Relaxed point defects in Y2CSe (P63/mmc)

Each is one defect in a periodic cell, named by the atoms that it adds and removes. Nearby atoms may have rearranged, and its site needn't be the most stable one. Unless it was free, the lattice is the bulk crystal's, which may come from another functional.

C in place of one Se atom (C15Se13Y28, charge -1, atomic moments summing to 0.5 μB), relaxed in r2SCAN+rVV10:
56
Lattice="-7.5086 -6.5026 0 -9.3857 3.2513 0 0 0 -13.2127" pbc="T T T"
C -7.509 0.049 -13.204
Y -11.27 -4.349 -11.906
Y -7.511 -4.346 -11.897
Y -13.159 -1.103 -11.913
Y -9.362 -1.103 -11.917
Y -5.647 -1.093 -11.921
Y -1.885 -1.086 -11.899
Y -7.496 2.156 -11.903
Se -9.391 -5.424 -9.914
Se -15.02 -2.167 -9.916
Se -11.259 -2.169 -9.918
Se -7.505 -2.168 -9.913
Se -3.769 -2.171 -9.913
Se -9.385 1.071 -9.915
Se -5.628 1.072 -9.912
Y -11.264 -4.343 -7.919
Y -7.509 -4.343 -7.929
Y -13.154 -1.106 -7.917
Y -9.367 -1.1 -7.911
Y -5.646 -1.091 -7.905
Y -1.882 -1.079 -7.925
Y -7.498 2.16 -7.924
C -7.514 -6.493 -6.602
C -13.118 -3.258 -6.611
C -9.377 -3.264 -6.586
C -5.636 -3.26 -6.588
C -11.261 -0.008 -6.601
C -3.755 -0.017 -6.605
C -7.508 0.05 -6.625
Y -11.277 -2.176 -5.288
Y -3.744 -2.155 -5.288
Y -9.371 1.059 -5.292
Y -5.628 1.078 -5.288
Y -9.277 -5.387 -5.199
Y -15.13 -2.125 -5.184
Y -7.513 -2.323 -5.144
Se -11.221 -4.333 -3.306
C -7.466 -4.229 -3.319
Se -13.169 -1.076 -3.308
Se -9.411 -1.074 -3.307
Se -5.619 -1.087 -3.305
Se -1.853 -1.082 -3.308
Se -7.496 2.152 -3.308
Y -7.519 -2.328 -1.475
Y -9.29 -5.395 -1.404
Y -15.133 -2.128 -1.432
Y -11.277 -2.178 -1.327
Y -3.743 -2.161 -1.331
Y -9.37 1.058 -1.323
Y -5.63 1.081 -1.327
C -7.516 -6.487 -0.012
C -13.115 -3.256 -0.002
C -9.384 -3.267 -0.029
C -5.636 -3.262 -0.033
C -11.257 -0.004 -0.013
C -3.757 -0.019 -0.015

C in place of one Y atom (C15Se14Y27, charge +1), loosely relaxed in r2SCAN+rVV10:
56
Lattice="-7.5086 -6.5026 0 -9.3857 3.2513 0 0 0 -13.2127" pbc="T T T"
C -13.133 -3.231 -13.166
C -11.125 -0.043 -13.184
C -7.534 0.036 -13.152
C -3.743 0.02 -13.211
C -7.717 -6.013 -13.103
C -9.061 -3.681 -13.12
C -8.267 -4.775 -12.953
Y -11.221 -4.412 -11.821
Y -5.645 -1.161 -11.836
Y -13.173 -1.063 -11.825
Y -9.333 -1.026 -11.76
Y -1.921 -0.984 -11.828
Y -7.446 2.23 -11.769
Se -11.227 -2.169 -9.929
Se -7.486 -2.171 -9.877
Se -3.738 -2.158 -9.908
Se -15.015 -2.147 -9.877
Se -9.389 1.126 -9.937
Se -5.629 1.085 -9.924
Se -9.4 -5.42 -9.842
Y -7.504 -4.329 -7.984
Y -11.249 -4.339 -7.925
Y -13.138 -1.089 -7.932
Y -9.353 -1.081 -7.931
Y -5.648 -1.082 -7.925
Y -1.872 -1.061 -7.918
Y -7.498 2.207 -7.924
C -16.883 -3.253 -6.582
C -13.144 -3.249 -6.586
C -9.391 -3.236 -6.588
C -5.616 -3.243 -6.593
C -11.244 0.002 -6.59
C -7.485 0.01 -6.57
C -3.748 0.007 -6.567
Y -9.371 -5.398 -5.305
Y -15.012 -2.156 -5.271
Y -7.49 -2.174 -5.277
Y -3.759 -2.163 -5.287
Y -11.256 -2.145 -5.294
Y -9.354 1.081 -5.284
Y -5.631 1.092 -5.267
Se -11.312 -4.278 -3.291
Se -7.521 -4.333 -3.274
Se -13.129 -1.084 -3.274
Se -5.628 -1.066 -3.271
Se -1.821 -1.138 -3.327
Se -9.351 -1.143 -3.215
Se -7.529 2.211 -3.217
Y -9.611 -5.539 -1.561
Y -11.339 -2.104 -1.327
Y -3.729 -2.145 -1.348
Y -9.367 0.954 -1.344
Y -5.691 1.107 -1.286
Y -7.363 -2.254 -1.249
Y -15.029 -2.006 -1.241
C -5.408 -3.131 -0.131

C in place of one Y atom (C15Se14Y27, charge -1), loosely relaxed in r2SCAN+rVV10:
56
Lattice="-7.5086 -6.5026 0 -9.3857 3.2513 0 0 0 -13.2127" pbc="T T T"
C -13.158 -3.283 -13.187
C -11.197 -0.097 -13.194
C -7.455 -0.103 -13.193
C -3.663 0.052 -13.174
C -8.817 -3.642 -12.653
Y -13.169 -1.062 -11.868
Y -1.805 -1.03 -11.856
Y -7.544 2.226 -11.86
Y -11.291 -4.415 -11.806
Y -5.654 -1.17 -11.847
Y -9.349 -1.03 -11.828
Se -15.009 -2.184 -9.885
Se -11.229 -2.18 -9.922
Se -7.493 -2.162 -9.855
Se -3.728 -2.186 -9.899
Se -9.375 1.072 -9.897
Se -5.638 1.061 -9.916
Se -9.403 -5.458 -9.836
Y -7.499 -4.346 -8
Y -11.239 -4.362 -7.93
Y -13.141 -1.11 -7.945
Y -9.355 -1.113 -7.927
Y -5.641 -1.1 -7.934
Y -1.865 -1.09 -7.921
Y -7.492 2.179 -7.93
C -13.137 -3.273 -6.589
C -9.377 -3.27 -6.587
C -5.616 -3.26 -6.606
C -11.246 -0.025 -6.591
C -7.484 -0.019 -6.576
C -3.737 -0.007 -6.58
C -9.37 3.233 -6.586
Y -9.374 -5.431 -5.268
Y -15.022 -2.176 -5.284
Y -11.249 -2.19 -5.28
Y -7.491 -2.184 -5.278
Y -3.739 -2.178 -5.297
Y -9.358 1.068 -5.278
Y -5.604 1.082 -5.268
Se -11.227 -4.354 -3.255
Se -7.503 -4.339 -3.253
Se -13.191 -1.066 -3.346
Se -9.37 -1.134 -3.292
Se -5.601 -1.081 -3.299
Se -1.844 -1.119 -3.329
Se -7.465 2.167 -3.289
Y -11.458 -2.056 -1.407
Y -9.3 -5.565 -1.292
Y -7.34 -2.157 -1.294
Y -3.706 -2.127 -1.336
Y -9.35 1.017 -1.346
Y -5.607 1.097 -1.298
Y -15.101 -2.142 -1.223
C -9.626 -3.093 -0.278
C -5.409 -3.145 -0.14
C -9.392 3.001 -0.14

Se in place of one Y atom (C14Se15Y27, charge -1), loosely relaxed in r2SCAN+rVV10:
56
Lattice="-7.5086 -6.5026 0 -9.3857 3.2513 0 0 0 -13.2127" pbc="T T T"
C -13.111 -3.274 -13.177
C -7.484 -0.064 -13.202
C -11.347 -0.031 -13.176
C -3.716 0.029 -13.181
Se -7.572 -3.957 -12.592
Y -9.318 -1.085 -11.853
Y -7.538 2.171 -11.855
Y -11.262 -4.375 -11.824
Y -13.156 -1.12 -11.827
Y -5.699 -1.089 -11.839
Y -1.855 -1.091 -11.848
Se -9.396 -5.422 -9.878
Se -15.014 -2.176 -9.864
Se -11.236 -2.169 -9.908
Se -3.764 -2.176 -9.9
Se -9.394 1.073 -9.892
Se -5.625 1.078 -9.892
Se -7.503 -2.104 -9.796
Y -7.508 -4.336 -7.99
Y -11.241 -4.354 -7.929
Y -13.15 -1.095 -7.937
Y -9.381 -1.082 -7.913
Y -5.639 -1.08 -7.909
Y -1.884 -1.069 -7.934
Y -7.503 2.191 -7.934
C -13.146 -3.257 -6.58
C -9.393 -3.255 -6.582
C -5.621 -3.254 -6.59
C -11.262 0 -6.588
C -7.504 0.01 -6.568
C -3.745 0.004 -6.581
C -0.002 -0.001 -6.587
Y -9.38 -5.42 -5.273
Y -15.018 -2.169 -5.27
Y -11.271 -2.181 -5.276
Y -7.502 -2.168 -5.289
Y -3.755 -2.185 -5.271
Y -9.391 1.099 -5.277
Y -5.625 1.094 -5.271
Se -11.239 -4.351 -3.259
Se -7.506 -4.335 -3.297
Se -13.153 -1.104 -3.262
Se -9.408 -1.097 -3.336
Se -5.607 -1.062 -3.307
Se -1.908 -1.087 -3.279
Se -7.505 2.16 -3.288
Y -7.517 -2.056 -1.432
Y -9.43 1.034 -1.366
Y -9.326 -5.439 -1.278
Y -15.126 -2.222 -1.263
Y -11.28 -2.165 -1.301
Y -3.776 -2.19 -1.289
Y -5.622 1.114 -1.297
C -5.696 -3.214 -0.064
C -9.355 -3.137 -0.117
C -9.292 2.946 -0.06

Se in place of one Y atom (C14Se15Y27, charge -3), loosely relaxed in r2SCAN+rVV10:
56
Lattice="-7.5086 -6.5026 0 -9.3857 3.2513 0 0 0 -13.2127" pbc="T T T"
C -13.174 -3.254 -13.17
C -7.452 -0.123 -13.188
C -11.212 0.025 -13.193
Se -8.209 -4.135 -12.548
Y -11.219 -4.345 -11.885
Y -5.618 -1.164 -11.889
Y -9.361 -1.078 -11.879
Y -13.163 -1.031 -11.87
Y -1.767 -1.011 -11.899
Y -7.513 2.179 -11.863
Se -15.017 -2.17 -9.856
Se -11.233 -2.173 -9.889
Se -3.719 -2.165 -9.874
Se -9.386 1.069 -9.879
Se -5.611 1.068 -9.894
Se -9.454 -5.47 -9.757
Se -7.477 -2.134 -9.813
Y -7.506 -4.34 -7.99
Y -11.257 -4.343 -7.921
Y -13.145 -1.1 -7.941
Y -9.361 -1.097 -7.931
Y -5.627 -1.084 -7.931
Y -1.867 -1.095 -7.91
Y -7.495 2.185 -7.944
C -13.147 -3.259 -6.586
C -5.622 -3.257 -6.59
C -9.387 -3.249 -6.582
C -11.25 -0.015 -6.586
C -7.494 -0.003 -6.573
C -3.75 -0.003 -6.551
C -9.371 3.244 -6.58
Y -9.378 -5.414 -5.279
Y -15.013 -2.168 -5.263
Y -11.261 -2.174 -5.266
Y -7.493 -2.176 -5.274
Y -3.752 -2.182 -5.273
Y -9.361 1.083 -5.269
Y -5.631 1.077 -5.261
Se -11.277 -4.341 -3.302
Se -7.51 -4.341 -3.284
Se -13.167 -1.084 -3.312
Se -9.363 -1.123 -3.319
Se -5.627 -1.076 -3.3
Se -1.844 -1.074 -3.345
Se -7.487 2.195 -3.289
Y -9.448 -5.438 -1.363
Y -9.394 1.024 -1.351
Y -7.462 -2.196 -1.279
Y -11.347 -2.127 -1.314
Y -3.687 -2.145 -1.334
Y -5.649 1.097 -1.27
Y -15.122 -2.118 -1.142
C -9.639 -3.073 -0.161
C -5.305 -3.145 -0.066
C -3.712 0.075 -0.02
C -9.253 2.925 -0.038

Se in place of one Y atom (C14Se15Y27, charge -2, atomic moments summing to 0.7 μB), loosely relaxed in r2SCAN+rVV10:
56
Lattice="-7.5086 -6.5026 0 -9.3857 3.2513 0 0 0 -13.2127" pbc="T T T"
C -13.162 -3.267 -13.175
C -7.458 -0.112 -13.195
C -11.264 0.007 -13.182
C -3.705 0.065 -13.207
Se -8.1 -4.067 -12.555
Y -11.237 -4.35 -11.863
Y -13.124 -1.082 -11.85
Y -9.339 -1.084 -11.871
Y -5.646 -1.114 -11.853
Y -1.789 -1.026 -11.876
Y -7.52 2.176 -11.857
Se -15.014 -2.159 -9.873
Se -11.223 -2.172 -9.892
Se -3.734 -2.178 -9.893
Se -9.387 1.072 -9.886
Se -5.614 1.079 -9.894
Se -9.437 -5.46 -9.786
Se -7.481 -2.119 -9.806
Y -7.507 -4.34 -7.986
Y -11.25 -4.349 -7.92
Y -13.146 -1.102 -7.935
Y -9.366 -1.088 -7.92
Y -5.626 -1.081 -7.92
Y -1.874 -1.089 -7.918
Y -7.493 2.192 -7.939
C -13.141 -3.26 -6.579
C -5.62 -3.252 -6.591
C -9.39 -3.249 -6.579
C -11.256 -0.009 -6.583
C -7.497 0.004 -6.57
C -3.747 -0.001 -6.559
C -9.377 3.242 -6.583
Y -9.376 -5.415 -5.277
Y -15.014 -2.17 -5.27
Y -11.26 -2.17 -5.266
Y -7.497 -2.172 -5.279
Y -3.756 -2.18 -5.272
Y -9.368 1.082 -5.272
Y -5.627 1.078 -5.263
Se -11.267 -4.342 -3.29
Se -7.504 -4.341 -3.287
Se -13.167 -1.085 -3.295
Se -9.373 -1.119 -3.318
Se -5.624 -1.082 -3.291
Se -1.866 -1.085 -3.323
Se -7.496 2.187 -3.285
Y -9.403 1.023 -1.361
Y -9.418 -5.443 -1.346
Y -7.475 -2.16 -1.331
Y -3.699 -2.156 -1.324
Y -11.322 -2.137 -1.32
Y -5.646 1.105 -1.288
Y -15.123 -2.17 -1.199
C -9.594 -3.095 -0.153
C -5.381 -3.15 -0.093
C -9.264 2.929 -0.051

Y in place of one C atom (C13Se14Y29, charge +3), loosely relaxed in r2SCAN+rVV10:
56
Lattice="-7.5086 -6.5026 0 -9.3857 3.2513 0 0 0 -13.2127" pbc="T T T"
C -9.397 -3.261 -13.13
C -13.13 -3.209 -13.135
C -5.595 -3.244 -13.134
C -11.249 -0.025 -13.12
C -7.51 -0.021 -13.133
C -3.795 0.023 -13.138
Y -7.504 -4.21 -11.811
Y -13.123 -1.095 -11.756
Y -5.637 -1.081 -11.806
Y -1.982 -1.14 -11.814
Y -7.411 2.111 -11.819
Y -11.278 -4.326 -11.749
Y -9.402 -1.099 -11.748
Se -9.345 -5.432 -9.932
Se -15.053 -2.183 -9.929
Se -7.504 -2.173 -9.878
Se -3.749 -2.164 -9.879
Se -9.38 1.126 -9.926
Se -5.648 1.081 -9.875
Se -11.256 -2.169 -9.845
Y -11.254 -4.34 -7.942
Y -7.514 -4.34 -7.918
Y -13.149 -1.098 -7.935
Y -9.388 -1.065 -7.933
Y -5.631 -1.087 -7.943
Y -1.868 -1.084 -7.932
Y -7.514 2.18 -7.918
C -9.381 -3.252 -6.607
C -16.889 -3.248 -6.568
C -13.128 -3.243 -6.622
C -5.633 -3.249 -6.615
C -11.257 0.008 -6.61
C -7.504 0.009 -6.607
C -3.744 0.001 -6.615
Y -9.412 -5.399 -5.32
Y -14.992 -2.165 -5.306
Y -11.264 -2.169 -5.3
Y -3.806 -2.196 -5.334
Y -7.511 -2.112 -5.318
Y -9.397 1.055 -5.321
Y -5.576 1.051 -5.323
Se -7.506 -4.173 -3.367
Se -2.023 -1.157 -3.381
Se -7.349 2.102 -3.382
Se -11.317 -4.311 -3.293
Se -9.384 -1.119 -3.286
Se -5.629 -1.096 -3.26
Se -13.075 -1.048 -3.311
Y -9.375 3.242 -2.339
Y -11.256 -2.186 -1.267
Y -7.495 -2.191 -1.28
Y -3.751 -2.104 -1.273
Y -5.708 1.056 -1.276
Y -9.763 -5.255 -1.208
Y -14.643 -1.926 -1.247
Y -9.453 0.689 -1.196

Y in place of one C atom (C13Se14Y29, charge +5), loosely relaxed in r2SCAN+rVV10:
56
Lattice="-7.5086 -6.5026 0 -9.3857 3.2513 0 0 0 -13.2127" pbc="T T T"
C -9.406 -3.273 -13.126
C -13.14 -3.219 -13.118
C -5.63 -3.243 -13.135
C -11.236 -0.006 -13.12
C -7.51 0.003 -13.136
C -3.76 -0.002 -13.134
Y -7.518 -4.201 -11.767
Y -1.998 -1.151 -11.772
Y -5.631 -1.083 -11.769
Y -7.394 2.092 -11.768
Y -11.274 -4.322 -11.723
Y -13.127 -1.092 -11.715
Y -9.401 -1.09 -11.722
Se -9.357 -5.439 -9.919
Se -15.058 -2.182 -9.92
Se -7.503 -2.163 -9.865
Se -3.765 -2.164 -9.862
Se -9.387 1.126 -9.916
Se -5.633 1.073 -9.86
Se -11.263 -2.166 -9.845
Y -11.25 -4.333 -7.924
Y -7.519 -4.336 -7.899
Y -13.14 -1.101 -7.919
Y -9.396 -1.074 -7.92
Y -5.634 -1.085 -7.928
Y -1.873 -1.09 -7.898
Y -7.51 2.175 -7.901
C -5.637 -3.252 -6.597
C -13.144 -3.242 -6.594
C -9.388 -3.249 -6.596
C -11.26 0.006 -6.594
C -7.511 0.008 -6.604
C -3.752 0.005 -6.604
C -0.001 -0.001 -6.52
Y -9.428 -5.387 -5.325
Y -11.262 -2.168 -5.283
Y -3.812 -2.2 -5.321
Y -14.965 -2.146 -5.321
Y -7.5 -2.094 -5.322
Y -9.39 1.035 -5.319
Y -5.571 1.04 -5.324
Se -7.535 -4.14 -3.358
Se -11.316 -4.306 -3.274
Se -2.047 -1.177 -3.33
Se -13.095 -1.054 -3.27
Se -9.375 -1.129 -3.272
Se -7.332 2.081 -3.347
Se -5.625 -1.087 -3.232
Y -16.884 -3.245 -2.498
Y -11.26 -2.166 -1.269
Y -7.47 -2.196 -1.259
Y -3.756 -2.124 -1.254
Y -5.672 1.062 -1.259
Y -9.749 -5.216 -1.212
Y -14.664 -1.95 -1.197
Y -9.387 0.676 -1.21

Y in place of one C atom (C13Se14Y29, charge +4, atomic moments summing to 0.6 μB), loosely relaxed in r2SCAN+rVV10:
56
Lattice="-7.5086 -6.5026 0 -9.3857 3.2513 0 0 0 -13.2127" pbc="T T T"
C -9.399 -3.258 -13.131
C -13.133 -3.217 -13.131
C -5.606 -3.248 -13.139
C -11.245 -0.011 -13.122
C -7.509 -0.014 -13.138
C -3.781 0.015 -13.139
Y -7.51 -4.213 -11.8
Y -5.636 -1.086 -11.797
Y -1.98 -1.136 -11.799
Y -7.415 2.108 -11.806
Y -11.27 -4.323 -11.74
Y -13.123 -1.096 -11.742
Y -9.405 -1.091 -11.739
Se -9.348 -5.43 -9.928
Se -15.055 -2.182 -9.932
Se -7.504 -2.174 -9.88
Se -3.753 -2.162 -9.882
Se -9.382 1.127 -9.924
Se -5.644 1.075 -9.879
Se -11.257 -2.166 -9.846
Y -11.254 -4.34 -7.94
Y -7.517 -4.339 -7.919
Y -13.148 -1.095 -7.937
Y -9.391 -1.069 -7.931
Y -5.63 -1.087 -7.946
Y -1.871 -1.089 -7.928
Y -7.51 2.18 -7.92
C -9.384 -3.254 -6.609
C -5.639 -3.252 -6.612
C -13.136 -3.24 -6.615
C -11.259 0.006 -6.61
C -7.504 0.009 -6.613
C -3.747 0.001 -6.616
C -9.383 3.25 -6.564
Y -9.412 -5.4 -5.328
Y -14.985 -2.16 -5.322
Y -11.261 -2.169 -5.299
Y -3.811 -2.198 -5.335
Y -7.509 -2.103 -5.327
Y -9.394 1.051 -5.328
Y -5.572 1.051 -5.332
Se -7.519 -4.166 -3.369
Se -2.036 -1.167 -3.37
Se -7.349 2.096 -3.373
Se -11.317 -4.304 -3.292
Se -13.082 -1.051 -3.303
Se -9.38 -1.13 -3.285
Se -5.63 -1.088 -3.258
Y -9.378 3.246 -2.4
Y -11.258 -2.175 -1.268
Y -7.477 -2.194 -1.274
Y -3.756 -2.109 -1.273
Y -5.692 1.059 -1.272
Y -9.764 -5.229 -1.212
Y -14.643 -1.936 -1.23
Y -9.423 0.672 -1.208

Y in place of one C atom (C13Se14Y29, charge +2, atomic moments summing to 0.7 μB), loosely relaxed in r2SCAN+rVV10:
56
Lattice="-7.5086 -6.5026 0 -9.3857 3.2513 0 0 0 -13.2127" pbc="T T T"
C -3.798 0.027 -13.152
C -13.113 -3.211 -13.126
C -9.41 -3.245 -13.127
C -5.576 -3.237 -13.139
C -11.244 -0.031 -13.124
C -7.516 -0.04 -13.128
Y -11.29 -4.325 -11.764
Y -7.5 -4.216 -11.827
Y -13.134 -1.079 -11.768
Y -9.386 -1.107 -11.762
Y -5.641 -1.085 -11.829
Y -1.989 -1.143 -11.83
Y -7.41 2.096 -11.832
Se -9.346 -5.436 -9.932
Se -15.053 -2.188 -9.93
Se -11.262 -2.165 -9.85
Se -7.504 -2.174 -9.875
Se -3.75 -2.16 -9.872
Se -9.386 1.13 -9.925
Se -5.646 1.076 -9.87
Y -11.252 -4.336 -7.94
Y -7.512 -4.347 -7.923
Y -13.154 -1.098 -7.934
Y -9.396 -1.062 -7.934
Y -5.629 -1.083 -7.94
Y -1.869 -1.086 -7.925
Y -7.512 2.181 -7.919
C -13.126 -3.239 -6.618
C -9.38 -3.249 -6.616
C -5.629 -3.247 -6.618
C -11.261 0.003 -6.605
C -7.506 0.003 -6.614
C -3.746 0.005 -6.608
C -9.382 3.249 -6.574
Y -9.404 -5.396 -5.309
Y -14.997 -2.162 -5.301
Y -11.259 -2.168 -5.295
Y -3.803 -2.186 -5.321
Y -7.509 -2.119 -5.316
Y -9.397 1.056 -5.306
Y -5.589 1.051 -5.317
Se -7.508 -4.192 -3.382
Se -1.996 -1.141 -3.378
Se -7.365 2.11 -3.386
Se -11.315 -4.311 -3.299
Se -9.378 -1.132 -3.294
Se -5.632 -1.092 -3.258
Se -13.083 -1.046 -3.31
Y -16.873 -3.254 -2.23
Y -11.269 -2.178 -1.26
Y -7.499 -2.218 -1.285
Y -3.743 -2.102 -1.281
Y -5.709 1.072 -1.284
Y -9.749 -5.226 -1.211
Y -14.662 -1.944 -1.242
Y -9.433 0.687 -1.211

Y in place of one Se atom (C14Se13Y29, charge +1), loosely relaxed in r2SCAN+rVV10:
56
Lattice="-7.5086 -6.5026 0 -9.3857 3.2513 0 0 0 -13.2127" pbc="T T T"
C -13.14 -3.318 -13.158
C -9.441 -3.217 -13.19
C -11.279 -0.026 -13.2
C -7.511 0.009 -13.159
C -9.388 3.202 -13.191
Y -11.249 -4.362 -11.857
Y -7.526 -4.348 -11.921
Y -13.123 -1.088 -11.859
Y -5.626 -1.101 -11.857
Y -1.884 -1.093 -11.879
Y -9.444 -1.076 -11.818
Y -7.522 2.125 -11.805
Se -9.384 -5.438 -9.926
Se -15.041 -2.154 -9.925
Se -11.292 -2.198 -9.915
Se -7.513 -2.183 -9.923
Se -3.763 -2.184 -9.924
Se -9.435 1.086 -9.912
Se -5.627 1.062 -9.919
Y -11.25 -4.36 -7.97
Y -13.139 -1.074 -7.973
Y -9.45 -1.081 -7.994
Y -5.626 -1.102 -7.97
Y -7.528 2.124 -8.011
Y -7.535 -4.353 -7.948
Y -1.9 -1.085 -7.948
C -13.156 -3.298 -6.654
C -9.437 -3.235 -6.661
C -9.388 3.223 -6.666
C -5.628 -3.249 -6.6
C -11.275 -0.022 -6.624
C -7.524 0.004 -6.642
C -3.752 -0.003 -6.612
Y -14.931 -2.322 -5.467
Y -7.6 -2.039 -5.456
Y -9.415 -5.434 -5.311
Y -11.255 -2.193 -5.317
Y -3.778 -2.191 -5.301
Y -9.425 1.096 -5.311
Y -5.639 1.07 -5.316
Se -11.245 -4.365 -3.306
Se -5.737 -1.173 -3.317
Se -13.223 -1.127 -3.322
Se -9.411 -1.114 -3.306
Se -1.899 -1.059 -3.308
Se -7.517 2.201 -3.303
Y -6.593 -3.872 -3.164
Y -9.436 -5.445 -1.294
Y -11.246 -2.195 -1.3
Y -3.755 -2.184 -1.31
Y -9.431 1.108 -1.315
Y -5.624 1.065 -1.308
Y -7.621 -1.974 -1.152
Y -14.883 -2.368 -1.127
C -5.64 -3.255 -0.087
C -3.76 0 -0.013

Y in place of one Se atom (C14Se13Y29, charge +3), relaxed in r2SCAN+rVV10:
56
Lattice="-7.5086 -6.5026 0 -9.3857 3.2513 0 0 0 -13.2127" pbc="T T T"
C -9.437 -3.205 -13.181
C -5.578 -3.214 -13.191
C -11.248 0.043 -13.197
C -3.798 0.028 -13.168
C -13.115 -3.23 -13.138
Y -7.497 -4.326 -11.955
Y -1.906 -1.103 -11.888
Y -7.457 2.137 -11.877
Y -11.29 -4.284 -11.768
Y -9.372 -1.07 -11.847
Y -5.656 -1.099 -11.845
Y -13.089 -1.033 -11.792
Se -9.355 -5.415 -9.953
Se -15.035 -2.166 -9.959
Se -7.511 -2.187 -9.934
Se -11.241 -2.127 -9.894
Se -3.744 -2.123 -9.914
Se -9.382 1.129 -9.946
Se -5.656 1.086 -9.916
Y -11.267 -4.32 -7.993
Y -7.508 -4.328 -7.961
Y -13.133 -1.063 -7.982
Y -9.374 -1.075 -7.955
Y -5.661 -1.084 -7.966
Y -1.877 -1.083 -7.963
Y -7.505 2.17 -7.957
C -7.499 -6.492 -6.558
C -13.153 -3.231 -6.644
C -9.411 -3.242 -6.644
C -5.612 -3.234 -6.646
C -11.251 0.023 -6.636
C -7.498 -0.017 -6.605
C -3.751 0.035 -6.647
Y -9.479 -5.392 -5.409
Y -14.916 -2.145 -5.406
Y -7.509 -2.2 -5.294
Y -3.778 -2.172 -5.341
Y -11.245 -2.149 -5.321
Y -9.388 1.07 -5.33
Y -5.618 1.058 -5.333
Se -1.963 -1.102 -3.354
Se -11.218 -4.324 -3.322
Se -13.161 -1.06 -3.323
Se -9.377 -1.11 -3.315
Se -5.666 -1.104 -3.306
Se -7.403 2.19 -3.336
Y -7.521 -5.91 -2.764
Y -7.497 -2.214 -1.355
Y -11.21 -2.134 -1.304
Y -3.764 -2.146 -1.299
Y -9.374 0.967 -1.318
Y -5.653 1.05 -1.303
Y -9.731 -5.314 -1.163
Y -14.662 -2.091 -1.173
C -7.519 -6.374 -0.421
C -7.499 0.008 -0.013

Y in place of one Se atom (C14Se13Y29, charge +5), relaxed in r2SCAN+rVV10:
56
Lattice="-7.5086 -6.5026 0 -9.3857 3.2513 0 0 0 -13.2127" pbc="T T T"
C -13.151 -3.308 -13.159
C -9.43 -3.255 -13.2
C -11.305 -0.022 -13.202
C -9.4 3.211 -13.208
C -7.529 0 -13.149
Y -7.544 -4.355 -11.904
Y -11.257 -4.366 -11.834
Y -13.113 -1.107 -11.85
Y -9.442 -1.083 -11.808
Y -5.635 -1.076 -11.847
Y -1.897 -1.107 -11.849
Y -7.536 2.135 -11.794
Se -9.387 -5.437 -9.913
Se -11.298 -2.198 -9.914
Se -7.51 -2.193 -9.906
Se -3.792 -2.194 -9.91
Se -15.038 -2.145 -9.913
Se -9.431 1.079 -9.914
Se -5.634 1.056 -9.915
Y -11.25 -4.364 -7.994
Y -13.112 -1.105 -7.977
Y -9.447 -1.078 -8.023
Y -5.635 -1.065 -7.983
Y -1.899 -1.101 -7.98
Y -7.53 2.134 -8.044
Y -7.536 -4.357 -7.911
C -13.144 -3.308 -6.678
C -7.527 0.016 -6.676
C -9.432 -3.255 -6.628
C -11.307 -0.024 -6.628
C -3.773 -0.014 -6.609
C -9.4 3.214 -6.613
C -5.725 -3.301 -6.365
Y -14.882 -2.381 -5.492
Y -7.617 -1.95 -5.487
Y -9.468 -5.47 -5.359
Y -11.222 -2.197 -5.317
Y -3.739 -2.186 -5.308
Y -9.431 1.112 -5.303
Y -5.615 1.085 -5.33
Y -6.388 -3.713 -3.359
Se -11.219 -4.374 -3.307
Se -13.184 -1.152 -3.305
Se -9.353 -1.182 -3.305
Se -5.747 -1.097 -3.307
Se -1.879 -1.052 -3.306
Se -7.565 2.257 -3.309
Y -9.468 -5.467 -1.252
Y -11.229 -2.201 -1.296
Y -3.745 -2.19 -1.304
Y -9.427 1.11 -1.312
Y -5.619 1.085 -1.285
Y -14.899 -2.362 -1.128
Y -7.607 -1.971 -1.136
C -5.715 -3.301 -0.213
C -3.776 -0.011 -0.004

Y in place of one Se atom (C14Se13Y29, charge +4, atomic moments summing to 0.5 μB), relaxed in r2SCAN+rVV10:
56
Lattice="-7.5086 -6.5026 0 -9.3857 3.2513 0 0 0 -13.2127" pbc="T T T"
C -9.429 -3.219 -13.196
C -5.594 -3.229 -13.203
C -11.247 0.049 -13.193
C -3.815 0.005 -13.153
C -13.096 -3.249 -13.127
Y -7.502 -4.33 -11.961
Y -1.927 -1.117 -11.865
Y -11.283 -4.298 -11.755
Y -9.374 -1.072 -11.843
Y -5.66 -1.112 -11.837
Y -13.09 -1.044 -11.784
Y -7.442 2.127 -11.849
Se -9.352 -5.424 -9.952
Se -15.038 -2.164 -9.963
Se -7.516 -2.186 -9.937
Se -11.237 -2.134 -9.898
Se -3.753 -2.132 -9.913
Se -9.384 1.126 -9.95
Se -5.653 1.076 -9.909
Y -11.262 -4.32 -7.996
Y -7.503 -4.321 -7.961
Y -13.123 -1.065 -7.989
Y -9.375 -1.073 -7.961
Y -5.658 -1.094 -7.969
Y -1.88 -1.095 -7.968
Y -7.505 2.168 -7.967
C -13.15 -3.236 -6.651
C -3.757 0.032 -6.653
C -9.405 -3.24 -6.639
C -5.61 -3.239 -6.64
C -11.249 0.021 -6.632
C -7.494 -0.013 -6.607
C -7.504 -6.475 -6.543
Y -9.507 -5.41 -5.433
Y -14.889 -2.167 -5.426
Y -11.234 -2.158 -5.319
Y -7.501 -2.161 -5.323
Y -3.777 -2.181 -5.335
Y -9.391 1.08 -5.324
Y -5.617 1.065 -5.334
Se -11.204 -4.324 -3.317
Se -13.171 -1.064 -3.322
Se -9.372 -1.103 -3.313
Se -5.661 -1.1 -3.303
Se -1.94 -1.073 -3.345
Se -7.427 2.208 -3.325
Y -7.524 -5.803 -2.796
Y -7.497 -2.161 -1.321
Y -3.777 -2.169 -1.303
Y -11.197 -2.141 -1.306
Y -9.387 0.994 -1.323
Y -5.656 1.046 -1.297
Y -14.639 -2.131 -1.157
Y -9.759 -5.357 -1.142
C -7.519 -6.329 -0.483
C -7.507 0.018 -0.009
